Relaxed structures from a DFT study of the intrinsic stacking fault on (111) in a random zinc-blende CdTe0.667Se0.333 alloy

They can include metastable forms and reference structures, such as a clean host or a free molecule. Learned potentials proposed many of the starting structures, and made any amorphous part.

The alloy (Cd72Se24Te48), relaxed in r2SCAN:
144
Lattice="13.6036 -7.854 0 0 15.7081 0 0 -2.618 22.2242" pbc="T T T"
Cd 11.432 -6.588 0.396
Cd 6.91 1.237 0.404
Cd 2.128 1.348 0.401
Cd 11.308 1.385 0.377
Cd 4.432 5.106 0.385
Cd 0.133 5.168 0.413
Cd 9.135 5.153 0.391
Cd 6.793 9.149 0.405
Cd 9.103 -2.484 0.557
Cd 13.504 5.322 0.567
Cd 2.247 9.173 0.603
Cd 4.514 -2.565 0.693
Te 11.361 -6.545 3.222
Se 9.001 -2.566 3.239
Te 2.211 1.216 3.237
Te 6.823 1.199 3.228
Te 11.413 1.334 3.206
Te 0.015 5.239 3.243
Te 4.48 5.23 3.203
Te 9.123 5.234 3.217
Te 6.738 9.239 3.221
Se 2.242 9.248 3.276
Se 0.071 13.077 3.264
Se 4.501 -2.616 3.368
Cd 9.07 -5.111 4.056
Cd 11.225 -1.351 4.082
Cd 4.521 2.559 4.13
Cd 11.489 6.488 4.141
Cd 6.799 6.567 4.119
Cd 2.255 6.724 4.144
Cd 4.407 10.535 4.148
Cd 6.759 -1.445 4.247
Cd 9.082 2.586 4.166
Cd 0.089 10.559 4.2
Cd 2.264 -1.427 4.27
Cd 0.014 2.619 4.312
Te 9.091 -5.177 6.886
Se 6.731 -1.327 6.933
Te 11.329 -1.306 6.911
Te 4.486 2.491 6.949
Se 0.076 10.554 6.899
Se 2.268 -1.349 6.976
Se 0.02 2.556 6.978
Te 9.086 2.555 6.972
Te 11.465 6.536 6.954
Te 2.236 6.59 6.961
Te 6.762 6.555 6.951
Te 4.462 10.537 6.983
Cd 11.467 -3.976 7.839
Cd 6.8 -3.824 7.844
Cd 13.566 0.193 7.809
Cd 11.452 3.841 7.816
Cd 2.174 3.887 7.793
Cd 9.113 7.853 7.802
Cd 4.5 -0.183 7.909
Cd 8.937 -0.132 7.858
Cd 0.165 0.039 7.896
Cd 6.765 3.89 7.859
Cd 4.508 7.901 8.019
Cd 2.17 11.868 7.976
Se 4.456 -0.082 10.61
Se 0.109 -0.029 10.581
Te 2.282 3.877 10.616
Te 11.423 3.93 10.639
Te 0.054 7.945 10.645
Te 9.1 7.851 10.625
Te 11.371 -3.977 10.66
Te 6.729 -3.885 10.667
Te 9.008 -0.019 10.689
Te 6.723 3.891 10.672
Se 4.482 7.92 10.689
Se 2.291 11.843 10.663
Cd 11.524 -6.669 11.534
Cd 2.286 1.196 11.536
Cd 9.064 5.185 11.545
Cd 4.487 5.383 11.55
Cd 6.726 9.121 11.495
Cd 0.125 13.17 11.509
Cd 4.425 -2.548 11.636
Cd 6.599 1.201 11.577
Cd 0.041 5.269 11.573
Cd 2.355 9.314 11.59
Cd 9.073 -2.667 11.673
Cd 11.322 1.308 11.678
Se 4.545 -2.612 14.328
Se 9.074 -2.581 14.342
Se 11.368 1.266 14.348
Te 6.751 9.24 14.317
Se 2.27 9.258 14.28
Te 0.045 13.065 14.339
Te 11.378 -6.557 14.364
Te 13.593 -2.536 14.395
Te 2.267 1.237 14.384
Te 6.796 1.2 14.41
Te 9.064 5.157 14.374
Te 4.48 5.29 14.384
Cd 11.23 -3.862 15.235
Cd 6.822 -3.764 15.163
Cd 9.218 -0.06 15.234
Cd 11.378 3.776 15.244
Cd 9.03 7.847 15.24
Cd 0.061 8.038 15.199
Cd 2.398 11.76 15.211
Cd 4.4 7.982 15.256
Cd 4.51 -0.154 15.399
Cd 2.233 3.889 15.378
Cd 6.739 3.882 15.35
Cd 13.601 -7.907 15.492
Te 6.828 -3.816 18.013
Se 6.693 3.869 18.027
Te 0.045 7.884 18.042
Te 2.271 11.859 18.045
Te 11.388 -3.938 18.06
Se 4.466 0.039 18.068
Te 9.1 0.02 18.077
Se 2.301 3.804 18.056
Te 11.33 3.934 18.077
Te 4.514 7.829 18.073
Te 9.047 7.829 18.062
Se 0.052 -0.007 18.161
Cd 6.693 1.317 18.828
Cd 11.422 -6.619 18.945
Cd 4.481 5.111 18.891
Cd 8.886 5.124 18.88
Cd 0.18 5.186 18.896
Cd 4.547 -2.473 18.981
Cd 2.262 1.28 18.982
Cd 6.782 9.246 18.996
Cd 9.131 -2.612 19.136
Cd 13.583 5.327 19.079
Cd 2.292 9.233 19.088
Cd 11.382 1.324 19.151
Se 2.248 1.238 21.675
Te 6.801 1.263 21.664
Te 0.019 5.229 21.727
Te 4.474 5.183 21.726
Te 9.092 5.196 21.7
Te 6.799 -6.455 21.829
Te 11.353 -6.526 21.769
Te 4.5 -2.585 21.795
Se 9.136 -2.596 21.804
Se 11.385 1.333 21.82
Se 13.595 5.208 21.763
Te 2.225 9.222 21.906

The alloy (Cd72Se24Te48), relaxed in r2SCAN:
144
Lattice="13.6036 -7.854 0 0 15.7081 0 2.2673 1.309 22.2255" pbc="T T T"
Cd 6.905 1.232 0.387
Cd 2.149 1.353 0.39
Cd 11.296 1.395 0.392
Cd 0.127 5.146 0.422
Cd 4.422 5.118 0.368
Cd 9.143 5.155 0.383
Cd 6.78 9.142 0.423
Cd 11.429 9.14 0.395
Cd 9.113 -2.488 0.559
Cd 13.506 5.321 0.557
Cd 2.255 9.176 0.619
Cd 4.508 13.157 0.688
Se 9.005 -2.57 3.241
Te 13.617 -2.624 3.249
Te 2.216 1.215 3.229
Te 6.818 1.192 3.215
Te 11.405 1.335 3.218
Te 4.474 5.233 3.19
Te 9.12 5.231 3.21
Te 6.733 9.237 3.235
Te 11.36 9.167 3.22
Se 13.671 5.222 3.256
Se 2.241 9.252 3.288
Se 4.497 13.094 3.365
Cd 11.228 -1.353 4.087
Cd 4.524 2.562 4.122
Cd 11.485 6.488 4.133
Cd 6.794 6.56 4.114
Cd 2.254 6.724 4.143
Cd 9.07 10.595 4.061
Cd 6.76 -1.45 4.244
Cd 9.068 2.586 4.165
Cd 13.686 2.708 4.204
Cd 4.406 10.541 4.155
Cd 13.622 -5.244 4.315
Cd 2.259 14.282 4.265
Se 6.736 -1.337 6.93
Te 11.338 -1.303 6.916
Te 4.494 2.495 6.941
Se 13.67 2.704 6.902
Te 11.46 6.54 6.947
Te 6.755 6.56 6.946
Te 9.099 10.531 6.891
Se 13.631 -5.298 6.98
Te 9.075 2.556 6.971
Te 2.241 6.603 6.96
Te 4.466 10.539 6.989
Se 2.264 14.358 6.971
Cd 11.475 -3.974 7.841
Cd 13.571 0.199 7.822
Cd 11.439 3.846 7.812
Cd 2.183 3.898 7.774
Cd 9.106 7.85 7.801
Cd 4.502 -0.185 7.888
Cd 8.939 -0.134 7.851
Cd 6.764 3.902 7.869
Cd 13.764 7.891 7.897
Cd 6.808 11.876 7.854
Cd 4.512 7.906 8.036
Cd 2.168 11.863 7.968
Se 4.459 -0.084 10.586
Te 2.291 3.9 10.596
Te 11.405 3.935 10.635
Te 9.08 7.842 10.627
Se 13.7 7.821 10.58
Te 11.371 -3.976 10.662
Te 9.013 -0.022 10.681
Te 13.669 0.091 10.661
Te 6.726 3.913 10.682
Se 4.487 7.917 10.709
Se 2.291 11.819 10.653
Te 6.735 11.793 10.678
Cd 2.287 1.215 11.478
Cd 6.603 1.214 11.541
Cd 13.732 5.297 11.481
Cd 11.497 9.034 11.522
Cd 13.647 -2.592 11.576
Cd 9.066 5.194 11.592
Cd 4.486 5.387 11.584
Cd 6.722 9.1 11.561
Cd 2.368 9.303 11.634
Cd 4.425 13.149 11.59
Cd 9.067 -2.666 11.672
Cd 11.327 1.313 11.667
Se 9.056 -2.576 14.34
Te 2.277 1.284 14.318
Se 11.376 1.274 14.337
Te 13.668 5.172 14.307
Se 2.305 9.232 14.329
Se 4.544 13.078 14.278
Te 13.596 -2.552 14.399
Te 6.803 1.233 14.369
Te 9.074 5.165 14.426
Te 4.479 5.284 14.423
Te 11.324 9.147 14.351
Te 6.743 9.209 14.391
Cd 11.22 -3.862 15.213
Cd 9.208 -0.04 15.189
Cd 13.663 0.175 15.182
Cd 2.42 11.755 15.222
Cd 6.805 11.942 15.161
Cd 4.508 -0.157 15.275
Cd 11.397 3.776 15.269
Cd 13.613 7.803 15.326
Cd 2.23 3.893 15.437
Cd 6.741 3.882 15.393
Cd 9.028 7.836 15.361
Cd 4.408 7.939 15.383
Te 11.308 -3.942 18.038
Te 13.693 0.02 18.021
Te 9.122 0.076 18.03
Se 8.963 7.81 18.034
Te 6.809 11.777 18.005
Te 4.505 0.06 18.091
Se 2.315 3.919 18.122
Te 11.349 3.931 18.103
Se 6.726 3.988 18.069
Se 4.556 7.762 18.055
Te 13.584 7.873 18.139
Te 2.332 11.769 18.059
Cd 8.952 5.258 18.842
Cd 13.692 -2.672 18.892
Cd 6.819 1.451 18.919
Cd 6.746 9.072 18.863
Cd 11.139 9.078 18.904
Cd 9.054 -2.555 19.037
Cd 4.51 5.224 18.959
Cd 2.455 9.103 18.98
Cd 11.424 1.295 19.14
Cd 2.236 1.426 19.11
Cd 13.655 5.228 19.128
Cd 4.584 13.129 19.086
Te 13.617 -2.591 21.73
Se 4.511 5.17 21.658
Te 9.067 5.196 21.674
Te 6.736 9.122 21.706
Te 11.354 9.135 21.719
Se 2.26 1.293 21.786
Te 6.771 1.34 21.752
Se 11.408 1.325 21.808
Se 13.657 5.258 21.805
Te 2.281 9.15 21.788
Te 9.066 -2.534 21.858
Te 4.498 13.143 21.904

The alloy (Cd72Se24Te48), relaxed in r2SCAN:
144
Lattice="13.6036 -7.854 0 0 15.7081 0 -2.2673 1.309 22.226" pbc="T T T"
Cd 11.419 -6.583 0.407
Cd 6.92 1.238 0.388
Cd 2.131 1.362 0.384
Cd 11.301 1.393 0.368
Cd 0.131 5.149 0.422
Cd 4.406 5.1 0.385
Cd 9.139 5.167 0.378
Cd 6.789 9.13 0.439
Cd 13.513 5.32 0.541
Cd 9.11 -2.475 0.564
Cd 2.242 9.187 0.621
Cd 4.499 -2.557 0.685
Te 11.36 -6.546 3.23
Se 9.008 -2.563 3.244
Te 2.21 1.215 3.224
Te 6.823 1.195 3.216
Te 11.411 1.338 3.198
Te 0.019 5.231 3.249
Te 4.473 5.227 3.204
Te 9.123 5.232 3.207
Te 6.739 9.234 3.247
Se 0.071 13.073 3.243
Se 2.245 9.253 3.29
Se 4.499 13.094 3.364
Cd 9.074 -5.107 4.059
Cd 11.234 -1.346 4.078
Cd 4.52 2.554 4.123
Cd 11.492 6.48 4.134
Cd 6.797 6.555 4.119
Cd 2.255 6.726 4.15
Cd 6.761 -1.446 4.246
Cd 9.078 2.584 4.161
Cd 4.41 10.543 4.16
Cd 0.085 10.561 4.198
Cd 0.02 2.611 4.317
Cd 2.258 14.28 4.26
Te 9.099 -5.17 6.888
Se 6.739 -1.331 6.934
Te 11.341 -1.296 6.906
Te 4.477 2.494 6.942
Te 11.46 6.531 6.948
Te 6.756 6.562 6.949
Se 0.072 10.551 6.897
Se 0.024 2.556 6.983
Te 9.074 2.55 6.969
Te 2.239 6.602 6.967
Te 4.472 10.545 6.995
Se 2.257 14.353 6.967
Cd 11.475 -3.964 7.831
Cd 11.443 3.832 7.806
Cd 2.172 3.9 7.795
Cd 6.756 3.897 7.847
Cd 9.111 7.857 7.79
Cd -0.032 8.051 7.831
Cd 6.814 -3.823 7.864
Cd 4.495 -0.189 7.878
Cd 8.947 -0.138 7.862
Cd 0.157 0.035 7.897
Cd 4.509 7.911 8.035
Cd 2.167 11.86 7.971
Se 4.454 -0.089 10.573
Se 0.1 -0.027 10.582
Te 2.273 3.905 10.62
Te 11.426 3.907 10.628
Te 9.092 7.86 10.614
Te 11.371 -3.959 10.652
Te 9.04 -0.043 10.696
Te 6.717 3.908 10.658
Te 0.06 7.936 10.672
Se 4.477 7.924 10.708
Se 2.289 11.813 10.658
Te 6.753 11.805 10.689
Cd 11.508 -6.646 11.511
Cd 2.294 1.214 11.49
Cd 6.617 1.199 11.489
Cd 9.078 5.19 11.502
Cd 6.719 9.104 11.54
Cd 0.129 13.158 11.479
Cd 0.024 5.265 11.619
Cd 4.484 5.392 11.573
Cd 2.349 9.295 11.65
Cd 4.426 13.145 11.581
Cd 9.085 -2.68 11.733
Cd 11.339 1.303 11.722
Te 11.327 -6.509 14.342
Te 6.82 1.216 14.312
Te 2.289 1.274 14.329
Te 9.086 5.173 14.33
Se 2.26 9.224 14.35
Te 0.056 13.047 14.304
Se 4.543 13.077 14.269
Se 9.091 -2.613 14.406
Se 11.391 1.265 14.395
Te -0.055 5.304 14.449
Te 4.487 5.286 14.409
Te 6.737 9.201 14.367
Cd 6.798 -3.779 15.151
Cd 9.194 -0.053 15.196
Cd 11.372 3.801 15.245
Cd 2.411 11.762 15.199
Cd 4.545 -0.154 15.265
Cd 6.783 3.87 15.296
Cd 9.049 7.825 15.279
Cd 0.056 8.001 15.304
Cd -0.018 15.681 15.315
Cd 11.232 -3.883 15.415
Cd 2.22 3.906 15.39
Cd 4.392 7.953 15.355
Te 6.791 -3.914 17.99
Te 9.17 -0.015 18.032
Se 0.061 7.779 17.999
Se 4.414 7.832 18.026
Te 2.304 11.737 18.032
Se 11.372 -3.914 18.104
Te 4.551 0.048 18.083
Te -0.029 0.084 18.125
Te 6.789 3.94 18.127
Te 11.377 3.906 18.079
Se 2.195 3.99 18.068
Te 9.042 7.879 18.107
Cd 9.156 -2.685 18.942
Cd -0.025 5.244 18.923
Cd 4.402 5.284 18.852
Cd 2.213 9.055 18.931
Cd 6.605 9.105 18.863
Cd 11.547 1.226 18.953
Cd 2.277 1.471 18.966
Cd 0.054 13.12 19.038
Cd 11.283 -6.409 19.095
Cd 4.538 -2.587 19.072
Cd 6.886 1.281 19.105
Cd 9.103 5.244 19.129
Se -0.031 5.173 21.633
Te 4.523 5.205 21.683
Te 6.816 9.14 21.688
Te 9.079 -2.599 21.765
Se 6.875 1.326 21.784
Te 11.356 1.291 21.767
Te 2.235 1.351 21.789
Se 9.117 5.265 21.804
Te 2.197 9.112 21.754
Se 11.318 9.151 21.775
Te 4.535 -2.544 21.883
Te -0.036 13.141 21.872

The alloy (Cd72Se24Te48), relaxed in r2SCAN:
144
Lattice="13.6036 -7.854 0 0 15.7081 0 2.2673 1.309 22.2247" pbc="T T T"
Cd 11.485 -6.542 0.425
Cd 6.868 1.217 0.383
Cd 2.139 1.35 0.389
Cd 11.275 1.393 0.385
Cd 0.125 5.148 0.434
Cd 4.417 5.116 0.393
Cd 9.159 5.181 0.376
Cd 6.825 9.139 0.409
Cd 9.116 -2.485 0.541
Cd 13.505 5.32 0.532
Cd 2.244 9.153 0.613
Cd 4.497 13.13 0.695
Se 9.006 -2.567 3.225
Te 2.214 1.218 3.229
Te 6.805 1.191 3.213
Te 11.396 1.34 3.209
Te 4.478 5.235 3.213
Te 9.128 5.245 3.208
Se 13.673 5.223 3.236
Te 6.751 9.236 3.224
Te 11.384 9.18 3.242
Te 13.618 -2.62 3.259
Se 2.236 9.244 3.284
Se 4.496 13.084 3.365
Cd 11.223 -1.348 4.079
Cd 4.519 2.562 4.137
Cd 11.497 6.491 4.131
Cd 6.802 6.566 4.124
Cd 4.411 10.525 4.139
Cd 9.08 10.602 4.057
Cd 6.76 -1.452 4.235
Cd 9.059 2.594 4.15
Cd 13.682 2.71 4.189
Cd 2.254 6.724 4.158
Cd 13.64 -5.233 4.343
Cd 2.258 14.281 4.255
Se 6.731 -1.338 6.921
Te 11.325 -1.298 6.907
Se 13.663 2.7 6.888
Te 11.469 6.54 6.947
Te 9.102 10.538 6.887
Se 13.636 -5.292 7.005
Te 4.485 2.499 6.956
Te 9.07 2.559 6.959
Te 2.237 6.599 6.974
Te 6.763 6.567 6.957
Te 4.467 10.532 6.975
Se 2.262 14.352 6.961
Cd 11.474 -3.962 7.842
Cd 8.928 -0.128 7.848
Cd 13.56 0.197 7.813
Cd 11.436 3.843 7.808
Cd 2.183 3.902 7.817
Cd 9.12 7.859 7.798
Cd 6.803 11.875 7.845
Cd 4.498 -0.188 7.879
Cd 6.763 3.904 7.865
Cd 13.772 7.889 7.902
Cd 2.165 11.854 7.947
Cd 4.51 7.907 8.038
Se 4.456 -0.094 10.578
Te 2.295 3.91 10.64
Te 11.409 3.93 10.633
Se 13.73 7.824 10.586
Te 9.123 7.874 10.623
Se 2.283 11.799 10.631
Te 11.377 -3.949 10.663
Te 8.991 -0.025 10.679
Te 13.64 0.088 10.651
Te 6.737 3.92 10.678
Se 4.483 7.926 10.711
Te 6.727 11.795 10.668
Cd 2.311 1.217 11.505
Cd 6.584 1.22 11.531
Cd 13.74 5.293 11.468
Cd 6.739 9.098 11.526
Cd 11.549 9.069 11.518
Cd 13.645 -2.575 11.61
Cd 9.079 5.222 11.557
Cd 4.51 5.4 11.588
Cd 2.333 9.284 11.621
Cd 4.404 13.134 11.573
Cd 9.055 -2.672 11.667
Cd 11.299 1.306 11.665
Se 9.036 -2.594 14.332
Te 2.314 1.266 14.346
Se 11.338 1.265 14.332
Te 13.69 5.165 14.29
Se 2.237 9.201 14.314
Te 6.762 9.195 14.349
Te 11.402 9.194 14.343
Se 4.504 13.054 14.257
Te 13.591 -2.53 14.432
Te 6.763 1.239 14.355
Te 9.084 5.21 14.384
Te 4.512 5.291 14.425
Cd 6.739 -1.483 15.147
Cd 11.179 -1.253 15.212
Cd 9.157 2.507 15.22
Cd 13.569 2.482 15.198
Cd 4.395 10.54 15.155
Cd 9.08 10.591 15.19
Cd 11.42 6.523 15.268
Cd 2.39 14.314 15.299
Cd 13.68 -5.204 15.393
Cd 4.536 2.635 15.436
Cd 6.821 6.569 15.423
Cd 2.273 6.729 15.367
Te 6.744 -1.332 17.983
Te 11.347 -1.313 18.042
Te 9.021 2.6 18.05
Se 2.329 6.509 18.048
Te 4.505 10.426 17.984
Te 9.103 10.468 18.024
Se 13.732 -5.182 18.071
Te 13.589 2.568 18.053
Se 4.47 2.696 18.118
Se 6.733 6.509 18.095
Te 11.367 6.567 18.084
Te 2.282 14.451 18.121
Cd 13.722 -2.623 18.862
Cd 6.636 1.337 18.911
Cd 8.97 5.298 18.899
Cd 6.803 9.057 18.905
Cd 11.519 9.279 18.894
Cd 9.034 -2.595 19.034
Cd 4.522 5.247 18.968
Cd 2.267 9.012 18.964
Cd 11.298 1.297 19.133
Cd 2.292 1.423 19.053
Cd 13.629 5.208 19.112
Cd 4.528 13.029 19.081
Te 13.626 -2.581 21.708
Se 2.27 1.289 21.745
Te 6.738 1.306 21.748
Se 4.511 5.173 21.67
Te 9.073 5.2 21.724
Te 6.756 9.121 21.743
Te 11.432 9.169 21.717
Se 11.379 1.332 21.802
Se 13.651 5.254 21.793
Te 2.255 9.142 21.78
Te 9.065 -2.536 21.855
Te 4.489 13.116 21.899

The alloy (Cd72Se24Te48), relaxed in r2SCAN:
144
Lattice="13.6036 -7.854 0 0 15.7081 0 -2.2673 1.309 22.2262" pbc="T T T"
Cd 11.235 1.41 0.346
Cd 11.469 -6.577 0.4
Cd 6.882 1.235 0.396
Cd 2.169 1.35 0.406
Cd 4.449 5.095 0.397
Cd 0.147 5.161 0.415
Cd 9.137 5.171 0.408
Cd 6.824 9.115 0.426
Cd 13.508 5.308 0.517
Cd 9.082 -2.449 0.561
Cd 2.237 9.176 0.627
Cd 4.496 -2.583 0.669
Te 11.378 -6.541 3.226
Se 8.997 -2.555 3.24
Te 2.221 1.215 3.242
Te 6.809 1.196 3.22
Te 11.384 1.345 3.181
Te 0.022 5.238 3.248
Te 4.488 5.228 3.217
Te 9.122 5.239 3.228
Te 6.753 9.233 3.238
Se 0.068 13.069 3.224
Se 2.238 9.248 3.294
Se 4.493 13.085 3.347
Cd 9.086 -5.103 4.048
Cd 11.23 -1.339 4.064
Cd 11.501 6.485 4.13
Cd 6.801 6.566 4.142
Cd 4.413 10.533 4.142
Cd 6.746 -1.45 4.24
Cd 4.522 2.56 4.151
Cd 9.062 2.587 4.168
Cd 2.26 6.722 4.154
Cd 0.067 10.558 4.181
Cd 2.255 14.271 4.249
Cd 0.028 2.622 4.324
Te 9.109 -5.17 6.879
Se 6.727 -1.338 6.925
Te 11.333 -1.297 6.895
Te 11.474 6.536 6.946
Se 0.062 10.55 6.881
Te 4.49 2.496 6.968
Se 0.034 2.566 6.991
Te 9.071 2.554 6.973
Te 2.242 6.603 6.973
Te 6.769 6.566 6.971
Te 4.47 10.534 6.978
Se 2.264 14.35 6.956
Cd 11.477 -3.96 7.837
Cd 6.811 -3.836 7.843
Cd 8.934 -0.14 7.842
Cd 11.441 3.839 7.805
Cd 2.184 3.904 7.81
Cd 9.128 7.862 7.8
Cd -0.041 8.05 7.816
Cd 4.494 -0.192 7.889
Cd 0.173 0.041 7.888
Cd 6.766 3.904 7.879
Cd 2.164 11.854 7.947
Cd 4.515 7.908 8.041
Se 4.447 -0.093 10.587
Se 0.128 -0.022 10.573
Te 2.301 3.916 10.634
Te 11.41 3.918 10.627
Te 9.122 7.876 10.626
Se 2.277 11.805 10.632
Te 11.369 -3.948 10.66
Te 8.992 -0.038 10.673
Te 6.734 3.923 10.691
Te 0.028 7.946 10.656
Se 4.489 7.925 10.714
Te 6.732 11.791 10.666
Cd 11.552 -6.639 11.51
Cd 2.303 1.229 11.514
Cd 6.59 1.214 11.515
Cd 9.087 5.219 11.545
Cd 6.74 9.099 11.541
Cd 0.124 13.158 11.456
Cd 0.04 5.275 11.593
Cd 4.507 5.405 11.61
Cd 2.338 9.283 11.606
Cd 4.41 13.128 11.569
Cd 9.05 -2.677 11.688
Cd 11.284 1.301 11.68
Te 11.408 -6.518 14.336
Te 6.786 1.234 14.339
Se 11.311 1.263 14.348
Se 2.251 9.193 14.295
Te 0.057 13.04 14.275
Se 4.525 13.043 14.252
Se 9.033 -2.596 14.354
Te 2.296 1.287 14.355
Te 9.102 5.211 14.374
Te -0.012 5.308 14.416
Te 4.518 5.303 14.447
Te 6.771 9.203 14.365
Cd -0.029 10.337 15.116
Cd 9.102 -5.122 15.202
Cd 6.74 -1.469 15.173
Cd 11.195 -1.268 15.214
Cd 4.394 10.534 15.175
Cd 2.395 14.306 15.23
Cd 9.14 2.531 15.259
Cd 11.402 6.543 15.313
Cd 4.561 2.619 15.399
Cd 0.047 2.656 15.439
Cd 6.855 6.569 15.419
Cd 2.248 6.725 15.368
Te 9.144 -5.256 18.037
Te 2.273 -1.272 18.042
Te 6.742 -1.293 18.014
Te 11.369 -1.337 18.042
Te 0.001 10.426 17.958
Te 4.497 10.418 18.008
Se 0.065 2.666 18.121
Se 4.513 2.669 18.076
Te 8.985 2.661 18.099
Se 2.282 6.498 18.05
Se 6.784 6.501 18.086
Te 11.332 6.589 18.138
Cd 4.529 5.248 18.821
Cd 2.297 1.421 18.911
Cd 6.826 9.053 18.865
Cd 9.031 -2.603 18.997
Cd 11.307 1.319 18.995
Cd 6.652 1.353 19.047
Cd 0.11 5.207 18.979
Cd 2.23 9.01 18.959
Cd 0.019 13.046 19.023
Cd 11.502 -6.456 19.086
Cd 8.981 5.326 19.09
Cd 4.506 13.051 19.057
Te 2.234 1.316 21.747
Se 6.818 1.336 21.737
Se 0.001 5.166 21.682
Te 4.553 5.193 21.662
Te 6.871 9.134 21.697
Se 11.366 -6.563 21.77
Te 9.068 -2.574 21.811
Te 11.314 1.315 21.808
Se 9.092 5.28 21.775
Te 2.208 9.11 21.781
Te 4.536 -2.56 21.871
Te -0.042 13.118 21.858

The alloy (Cd72Se24Te48), relaxed in r2SCAN:
144
Lattice="13.6036 -7.854 0 0 15.7081 0 0 -2.618 22.2247" pbc="T T T"
Cd 11.459 -6.558 0.388
Cd 6.891 1.227 0.417
Cd 2.139 1.35 0.386
Cd 11.294 1.388 0.356
Cd 4.433 5.142 0.388
Cd 0.142 5.196 0.441
Cd 9.126 5.175 0.385
Cd 6.796 9.147 0.423
Cd 9.095 -2.49 0.538
Cd 13.51 5.287 0.561
Cd 2.241 9.162 0.614
Cd 4.508 -2.631 0.679
Te 11.376 -6.531 3.218
Se 8.994 -2.57 3.222
Te 2.215 1.221 3.231
Te 6.813 1.199 3.24
Te 11.403 1.335 3.188
Te 4.483 5.246 3.209
Te 9.125 5.243 3.214
Te 6.743 9.238 3.232
Te 0.015 5.248 3.264
Se 2.237 9.244 3.282
Se 0.075 13.066 3.254
Se 4.496 -2.638 3.354
Cd 9.079 -5.109 4.052
Cd 11.212 -1.347 4.07
Cd 4.516 2.573 4.136
Cd 11.498 6.495 4.124
Cd 6.805 6.568 4.134
Cd 6.751 -1.456 4.234
Cd 2.267 -1.428 4.25
Cd 9.079 2.592 4.158
Cd 2.259 6.726 4.164
Cd 4.406 10.523 4.155
Cd 0.077 10.551 4.198
Cd 0.026 2.623 4.324
Te 9.102 -5.167 6.882
Se 6.729 -1.334 6.921
Te 11.323 -1.296 6.899
Te 11.471 6.54 6.941
Se 0.063 10.553 6.895
Se 2.266 -1.351 6.957
Te 4.484 2.504 6.958
Se 0.03 2.566 6.99
Te 9.078 2.561 6.966
Te 2.239 6.602 6.979
Te 6.766 6.567 6.963
Te 4.468 10.535 6.986
Cd 11.475 -3.96 7.836
Cd 6.807 -3.827 7.848
Cd 8.929 -0.128 7.847
Cd 13.558 0.194 7.813
Cd 11.442 3.847 7.814
Cd 2.178 3.903 7.817
Cd 9.125 7.863 7.795
Cd 4.498 -0.184 7.883
Cd 0.169 0.041 7.891
Cd 6.766 3.902 7.869
Cd 4.513 7.907 8.041
Cd 2.166 11.863 7.95
Se 4.454 -0.097 10.582
Se 0.121 -0.031 10.577
Te 2.289 3.91 10.642
Te 11.41 3.922 10.638
Te 9.122 7.872 10.619
Se 2.285 11.808 10.634
Te 11.373 -3.952 10.658
Te 6.729 -3.908 10.671
Te 8.993 -0.028 10.678
Te 6.735 3.913 10.682
Te 0.035 7.937 10.65
Se 4.485 7.925 10.712
Cd 11.547 -6.64 11.517
Cd 2.305 1.214 11.498
Cd 6.586 1.211 11.534
Cd 6.741 9.102 11.52
Cd 0.132 13.149 11.467
Cd 4.408 -2.574 11.592
Cd 9.078 5.219 11.551
Cd 0.032 5.275 11.615
Cd 4.508 5.399 11.586
Cd 2.333 9.289 11.603
Cd 9.059 -2.671 11.675
Cd 11.299 1.297 11.673
Te 11.398 -6.51 14.342
Se 4.512 -2.656 14.277
Se 9.045 -2.589 14.341
Te 2.304 1.262 14.338
Se 11.338 1.253 14.34
Se 2.235 9.211 14.293
Te 6.769 9.21 14.342
Te 0.081 13.02 14.289
Te 13.576 -2.529 14.438
Te 6.773 1.224 14.358
Te 9.091 5.217 14.378
Te 4.514 5.303 14.422
Cd 9.084 -5.107 15.2
Cd 6.752 -1.493 15.182
Cd 9.161 2.514 15.209
Cd 13.569 2.48 15.185
Cd 4.392 10.529 15.157
Cd 2.386 -1.398 15.3
Cd 11.174 -1.254 15.264
Cd 11.423 6.532 15.277
Cd 2.258 6.741 15.338
Cd 0.072 2.65 15.396
Cd 4.537 2.631 15.392
Cd 6.833 6.587 15.408
Te 9.105 -5.238 18.035
Te 6.778 -1.355 18.019
Te 9.033 2.618 18.037
Te 13.596 2.552 18.041
Se 2.307 6.537 18.015
Te 4.494 10.379 17.988
Te 2.264 -1.27 18.12
Te 11.338 -1.317 18.101
Se 0.118 2.672 18.072
Se 4.471 2.691 18.07
Se 6.747 6.536 18.077
Te 11.375 6.582 18.094
Cd 11.513 -6.421 18.931
Cd 6.644 1.35 18.863
Cd 0.139 5.229 18.868
Cd 4.512 5.263 18.855
Cd 8.971 5.316 18.895
Cd 6.814 9.07 18.945
Cd 4.519 -2.712 19.023
Cd 2.296 1.426 19.015
Cd 2.25 9.008 19.025
Cd 9.051 -2.635 19.137
Cd 11.303 1.323 19.143
Cd 0.008 13.028 19.114
Se 2.251 1.262 21.706
Te 6.791 1.261 21.695
Te 0.011 5.239 21.711
Te 4.477 5.213 21.703
Te 9.113 5.23 21.718
Te 6.807 -6.482 21.788
Te 11.373 -6.489 21.76
Te 4.496 -2.639 21.831
Se 9.115 -2.597 21.805
Se 11.367 1.34 21.813
Se 0 13.034 21.794
Te 2.216 9.181 21.852
